Relaxed surfaces of Cu10Se3I32Li12Ag12 (P2)

Miller indices refer to the conventional cell with roughly a = 13.0 Å, b = 5.9 Å, c = 29.1 Å, beta = 84.7°. A slab's termination, or an adsorbate's site, needn't be the most stable one. Unless it was free, the lattice is the bulk crystal's, which may come from another functional.

A (001) slab (12 Ag, 10 Cu, 32 I, 12 Li and 3 Se atoms), relaxed in r2SCAN+rVV10 with the first 41 atoms held:
69
Lattice="5.87 0 0 0 13.0425 0 0 0 40.2894" pbc="T T F"
I 3.943 6.532 14.3
I 4.325 1.999 14.565
I 4.361 11.02 14.553
Ag 5.4 4.436 15.248
Ag 5.441 8.59 15.265
Cu 5.495 13.038 15.508
Li 3.153 6.518 16.922
Li 3.124 2.131 16.982
Li 3.147 10.914 16.968
I 1.535 4.351 17.116
I 1.558 8.695 17.14
I 1.46 13.037 17.197
I 4.398 2.186 19.447
Li 0.136 4.345 19.443
I 4.399 6.518 19.435
I 4.399 10.856 19.448
Li 0.133 8.694 19.451
Li 0.15 -0.001 19.609
I 1.656 4.38 21.709
I 1.657 8.661 21.713
I 1.726 0 21.777
Cu 3.185 2.187 21.842
Cu 3.162 6.52 21.827
Cu 3.185 10.854 21.842
Se 4.506 2.494 23.694
Cu 5.697 4.462 23.693
Se 4.561 6.521 23.695
Cu 5.697 8.58 23.696
Se 4.506 10.548 23.695
Cu 3.185 2.188 25.548
Cu 3.185 10.855 25.547
I 1.726 0 25.612
Cu 3.162 6.523 25.562
I 1.657 4.382 25.676
I 1.656 8.663 25.68
Li 0.15 0.001 27.78
I 4.399 2.186 27.941
Li 0.133 4.348 27.938
Li 0.136 8.697 27.946
I 4.398 10.856 27.943
I 4.399 6.524 27.954
I 3.654 6.537 7.144
I 3.651 0.029 7.42
I 0.674 3.198 7.494
I 0.672 9.891 7.484
Ag 2.164 5.059 9.119
Ag 2.161 8.026 9.105
Ag 5.095 5.056 9.174
Ag 5.095 8.029 9.163
Ag 2.146 1.528 9.374
Ag 5.1 1.535 9.429
Ag 2.143 11.563 9.362
Ag 5.099 11.554 9.421
I 3.597 3.409 11.025
I 3.592 9.678 11.009
I 0.724 6.549 11.149
I 0.717 0.019 11.39
I 1.597 4.343 30.216
I 1.597 8.702 30.224
I 1.374 0.001 30.254
Li 3.126 2.089 30.428
Li 3.127 10.956 30.43
Li 3.191 6.522 30.487
Cu 5.395 0.001 31.949
Ag 5.431 4.359 32.022
Ag 5.428 8.685 32.027
I 4.271 2.036 32.895
I 4.271 11.01 32.898
I 4.118 6.52 33.051
